Relaxed structures: P-6m2 MoC(11-20) on R-3 CaPtF6(01-12)

2 cells of MoC(11-20) on 1 of CaPtF6(01-12), with [1-100] along [2-1-10]; the film is strained by +2.5% and +0.6% in the plane and −1.0% along its normal. The learned potential PET-MAD placed the film on the substrate, for up to three pairs of terminations. DFT then relaxed up to 6 Å on each side of the interface, with the rest of the substrate held and the rest of the film rigid, and the same atoms of each slab alone.

The interface (16 C, 5 Ca, 30 F, 16 Mo and 5 Pt atoms), relaxed in r2SCAN+rVV10:
72
Lattice="5.0675 0 0 0 5.7775 0 0 0 43.2" pbc="T T F"
F 3.464 0.218 6.913
F 1.885 3.914 7.93
F 1.065 0.809 7.982
Pt 2.625 5.602 8.577
Ca 0.141 2.684 8.705
F 3.348 1.51 9.22
F 4.182 4.605 9.159
F 1.783 5.184 10.316
F 0.885 2.327 10.739
F 4.359 0.303 11.812
F 3.521 2.965 11.772
Pt 0 1.999 12.438
Ca 2.534 4.888 12.438
F 1.564 1.044 13.097
F 0.708 3.704 13.057
F 4.212 1.666 14.155
F 3.389 4.555 14.505
F 1.825 2.516 15.604
F 0.97 5.176 15.563
Ca 0 1.333 16.222
Pt 2.534 4.221 16.222
F 3.242 0.149 16.841
F 4.098 3.267 16.882
F 1.678 3.888 17.939
F 0.856 1 18.289
F 3.504 1.621 19.347
F 4.359 4.739 19.388
Pt 5.04 0.67 19.992
Ca 2.54 3.567 20.066
F 0.681 2.344 20.678
F 1.592 5.584 20.679
F 4.099 0.295 21.632
F 3.068 2.781 21.998
Ca 2.301 0.923 22.918
F 0.745 4.966 23.086
F 3.117 4.913 23.921
Pt 4.629 3.713 23.997
F 0.986 2.334 24.093
F 3.49 2.371 24.874
F 4.785 0.449 25.105
Mo 0.263 1.972 26.386
Mo 0.271 4.785 26.43
C 1.744 3.42 26.619
C 1.736 0.536 26.671
C 4.439 0.53 27.843
Mo 2.724 1.947 27.829
C 4.442 3.397 27.792
Mo 2.718 4.844 27.818
C 1.892 0.522 29.285
Mo 0.211 1.959 29.263
C 1.895 3.407 29.279
Mo 0.21 4.847 29.264
C 4.433 0.516 30.717
Mo 2.753 1.958 30.703
C 4.435 3.406 30.708
Mo 2.754 4.847 30.704
C 1.903 0.512 32.146
C 1.903 3.401 32.146
Mo 0.218 1.959 32.155
Mo 0.218 4.848 32.155
C 4.444 0.51 33.575
Mo 2.748 1.958 33.574
C 4.444 3.399 33.575
Mo 2.748 4.847 33.574
C 1.865 0.507 35.038
Mo 0.203 1.958 35.035
C 1.865 3.396 35.038
Mo 0.203 4.846 35.035
C 4.263 0.506 36.254
C 4.263 3.394 36.254
Mo 2.84 1.959 36.354
Mo 2.84 4.847 36.354

The strained slab of P-6m2 MoC(11-20) alone (16 C and 16 Mo atoms), relaxed in r2SCAN+rVV10:
32
Lattice="5.0675 0 0 0 5.7775 0 0 0 23.04" pbc="T T F"
Mo 0.219 1.991 6.592
Mo 0.219 4.88 6.592
C 1.651 0.546 6.677
C 1.651 3.435 6.677
C 4.324 0.546 7.919
Mo 2.655 1.991 7.926
C 4.324 3.435 7.919
Mo 2.655 4.88 7.926
C 1.815 0.546 9.373
Mo 0.128 1.991 9.368
C 1.815 3.435 9.373
Mo 0.128 4.88 9.368
C 4.35 0.546 10.81
Mo 2.669 1.991 10.8
C 4.35 3.435 10.81
Mo 2.669 4.879 10.8
C 1.82 0.544 12.244
C 1.82 3.433 12.244
Mo 0.134 1.991 12.254
Mo 0.134 4.88 12.254
C 4.36 0.542 13.674
Mo 2.665 1.99 13.672
C 4.36 3.431 13.674
Mo 2.665 4.879 13.672
C 1.782 0.539 15.137
Mo 0.12 1.99 15.134
C 1.782 3.428 15.137
Mo 0.12 4.878 15.134
C 4.179 0.538 16.353
C 4.179 3.427 16.353
Mo 2.756 1.991 16.453
Mo 2.756 4.88 16.453
